Computed properties of InGa2Se3 (C2/m)

This crystal was built from InGa2Te3 (C2/m; itself a constructed crystal) by replacing Te by Se.

Method
Structure relaxed by r2SCAN+D3(BJ) in the program VASP. Also run on that structure: the hybrid HSE06+D3(BJ) (VASP). Relaxed separately: rev-vdW-DF2 (VASP).

Computing times, on virtual CPUs of a shared Intel Xeon server
Method | k-points | One run
r2SCAN+D3(BJ) (VASP) | 6×6×3 | not given
r2SCAN+D3(BJ) (GPAW) | 6×6×3 | 21 min on 8 CPUs
rev-vdW-DF2 (VASP) | 6×6×3 | not given
HSE06+D3(BJ) (VASP) | 3×3×2 | not given
One run is the wall time to compute the 12-atom cell from scratch, at fixed geometry with those k-points, plus any analysis of its bands, orbitals and charges, which differs between methods.

Structure
The crystal is monoclinic (C2/m). Its primitive cell in extended XYZ format, in Å:
12
Lattice="0 -3.8348 0 -8.4215 1.9174 -0.4813 3.1633 0 -9.5745" pbc="T T T"
Ga -1.985 -1.917 -7.055
Ga -3.273 0 -3.001
Ga -0.799 -1.917 -0.917
Ga -4.459 0 -9.139
In -4.26 -1.917 -5.817
In -0.998 0 -4.239
Se -2.871 -1.917 -9.343
Se -2.387 0 -0.713
Se -4.809 -1.917 -3.23
Se -0.449 0 -6.825
Se 0.402 -1.917 -3.089
Se -5.661 0 -6.967

Properties
Method | Band gap (eV) | Formation energy (eV/atom) | Volume per atom (Å³) | Harmonic-mean electron mass (m_e)
r2SCAN+D3(BJ) | 1.46 | −0.632 | 26.25 | 0.241
HSE06+D3(BJ) | 1.83 | n/a | n/a | n/a
rev-vdW-DF2 | 0.84 | −0.504 | 26.46 | 0.177

In r2SCAN+D3(BJ) the gap is indirect; the valence edge is mainly Se p; the conduction edge is mainly Ga s, Se p and Se s. The machine-learned potential PET-OMAD-S+D3(BJ) disagrees on the volume per atom, giving 24.00 Å³. The hybrid LC-ωPBE in the program VASP has no result, as it failed a test of convergence.

Stability
At 0 K, the machine-learned potential PET-OMAD-S+D3(BJ) finds no imaginary vibration in a supercell of 24 atoms.